Relaxed structures: Fm-3m Pt(110) on P63/mcm Hf5Ge3(10-10)

4 cells of Pt(110) on 1 of Hf5Ge3(10-10), with [1-10] along [0001]; the film is strained by +0.7% and −1.1% in the plane and +0.5% along its normal. The learned potential PET-MAD placed the film on the substrate, for up to three pairs of terminations. DFT then relaxed up to 6 Å on each side of the interface, with the rest of the substrate held and the rest of the film rigid, and the same atoms of each slab alone.

The strained slab of Fm-3m Pt(110) alone (Pt36), relaxed in r2SCAN+rVV10:
36
Lattice="5.5015 0 0 0 7.9289 0 0 0 24" pbc="T T F"
Pt 1.42 1.965 6.591
Pt 4.171 1.965 6.591
Pt 1.42 5.93 6.591
Pt 4.171 5.93 6.591
Pt 0.039 3.947 7.765
Pt 2.79 3.947 7.765
Pt 0.039 7.912 7.766
Pt 2.79 7.912 7.766
Pt 1.403 1.965 9.263
Pt 4.153 1.965 9.263
Pt 1.403 5.929 9.263
Pt 4.153 5.929 9.263
Pt 0.024 3.947 10.618
Pt 2.775 3.947 10.618
Pt 0.024 7.911 10.618
Pt 2.775 7.911 10.618
Pt 1.399 1.964 12.007
Pt 4.15 1.964 12.007
Pt 1.399 5.929 12.007
Pt 4.15 5.929 12.007
Pt 0.026 3.947 13.375
Pt 2.776 3.947 13.375
Pt 0.026 7.912 13.375
Pt 2.776 7.912 13.375
Pt 1.403 1.967 14.762
Pt 4.154 1.967 14.762
Pt 1.403 5.931 14.762
Pt 4.154 5.931 14.762
Pt 0.032 3.948 16.266
Pt 2.782 3.948 16.266
Pt 0.032 7.912 16.266
Pt 2.782 7.912 16.266
Pt 1.411 1.966 17.444
Pt 4.162 1.966 17.444
Pt 1.411 5.931 17.444
Pt 4.162 5.931 17.444

The interface (Ge12Hf20Pt36), relaxed in r2SCAN+rVV10:
68
Lattice="5.5015 0 0 0 7.9289 0 0 0 38.4" pbc="T T F"
Hf 4.129 2.806 7.033
Hf 1.371 5.124 7.037
Hf 5.5 0 7.47
Hf 2.748 7.926 7.466
Ge 1.379 2.437 7.571
Ge 4.125 5.49 7.562
Ge 4.121 1.51 9.421
Ge 1.37 6.416 9.421
Hf 2.748 3.966 9.668
Hf 5.499 3.962 9.668
Hf 1.372 1.032 10.28
Hf 4.12 6.893 10.274
Hf 4.126 2.001 12.028
Ge 1.375 3.087 12.028
Ge 4.126 4.842 12.028
Hf 1.375 5.928 12.028
Hf 1.375 1.001 13.762
Hf 4.126 6.928 13.762
Hf 0.001 3.965 14.315
Hf 2.751 3.965 14.315
Ge 4.127 1.562 14.724
Ge 1.376 6.367 14.724
Ge 1.377 2.403 16.191
Ge 4.128 5.526 16.191
Hf 0.002 0 16.594
Hf 2.752 0.001 16.594
Hf 4.128 3.053 17.264
Hf 1.378 4.876 17.265
Ge 4.128 0.969 18.778
Ge 1.378 6.961 18.778
Hf 1.377 1.878 18.9
Hf 4.128 6.052 18.9
Pt 0.013 3.971 19.776
Pt 2.764 3.959 19.776
Pt 0.004 0 20.587
Pt 2.754 0 20.587
Pt 4.131 2.148 21.643
Pt 1.38 2.162 21.631
Pt 1.38 5.782 21.644
Pt 4.131 5.768 21.631
Pt 0.005 3.965 23.094
Pt 2.756 3.965 23.094
Pt 0.006 0.001 23.213
Pt 2.757 0 23.213
Pt 1.381 2.007 24.528
Pt 4.132 2.005 24.521
Pt 1.381 5.925 24.521
Pt 4.132 5.923 24.528
Pt 0.006 0.001 25.939
Pt 2.756 0.001 25.939
Pt 0.006 3.965 25.939
Pt 2.756 3.965 25.939
Pt 1.383 1.984 27.307
Pt 4.134 1.984 27.307
Pt 1.383 5.948 27.307
Pt 4.134 5.948 27.307
Pt 0.01 0.003 28.694
Pt 2.761 0.003 28.694
Pt 0.01 3.967 28.694
Pt 2.761 3.967 28.694
Pt 1.389 1.984 30.198
Pt 4.14 1.984 30.198
Pt 1.389 5.948 30.198
Pt 4.14 5.948 30.198
Pt 0.017 0.002 31.376
Pt 2.768 0.002 31.376
Pt 0.017 3.967 31.376
Pt 2.768 3.967 31.376

The interface (Ge12Hf20Pt36), relaxed in r2SCAN+rVV10:
68
Lattice="5.5015 0 0 0 7.9289 0 0 0 38.4" pbc="T T F"
Ge 1.372 2.413 6.746
Ge 4.123 5.519 6.749
Hf 2.749 0.007 7.169
Hf 5.498 0 7.168
Hf 4.123 2.96 7.672
Hf 1.369 4.976 7.661
Ge 4.126 0.911 9.456
Hf 1.376 1.995 9.478
Hf 4.124 5.937 9.479
Ge 1.376 7.018 9.452
Hf 4.126 2.974 11.199
Hf 1.375 4.958 11.2
Hf 0 0 11.761
Hf 2.751 0 11.761
Ge 1.375 2.421 12.145
Ge 4.126 5.508 12.145
Ge 4.126 1.543 13.665
Ge 1.375 6.386 13.665
Hf 0 3.965 14.05
Hf 2.751 3.965 14.05
Hf 4.126 6.94 14.591
Hf 1.376 0.993 14.683
Hf 1.375 5.917 16.208
Hf 4.128 2.058 16.295
Ge 4.126 4.893 16.405
Ge 1.376 3.126 16.462
Hf 4.129 7.07 18.018
Hf 1.379 1.294 18.503
Ge 1.379 6.614 18.588
Ge 4.13 1.758 18.832
Hf 2.757 4.256 18.984
Hf 5.499 4.258 18.986
Pt 2.821 6.662 20.495
Pt 5.44 6.663 20.496
Pt 0.04 2.212 20.753
Pt 2.72 2.212 20.753
Pt 1.379 4.449 21.62
Pt 4.13 4.441 21.622
Pt 1.381 0.332 22.208
Pt 4.131 0.378 22.239
Pt 0.011 2.445 23.439
Pt 2.751 2.445 23.439
Pt 0.003 6.205 23.368
Pt 2.758 6.205 23.368
Pt 1.38 4.338 24.778
Pt 4.131 4.333 24.783
Pt 1.38 0.344 24.857
Pt 4.131 0.339 24.873
Pt 0.004 2.337 26.214
Pt 2.755 2.337 26.214
Pt 0.004 6.302 26.214
Pt 2.755 6.302 26.214
Pt 1.382 0.356 27.582
Pt 4.133 0.356 27.582
Pt 1.382 4.32 27.582
Pt 4.133 4.32 27.582
Pt 0.009 2.339 28.968
Pt 2.759 2.339 28.968
Pt 0.009 6.304 28.968
Pt 2.759 6.304 28.968
Pt 1.388 0.356 30.472
Pt 4.138 0.356 30.472
Pt 1.388 4.321 30.472
Pt 4.138 4.321 30.472
Pt 0.016 2.339 31.65
Pt 2.767 2.339 31.65
Pt 0.016 6.303 31.65
Pt 2.767 6.303 31.65
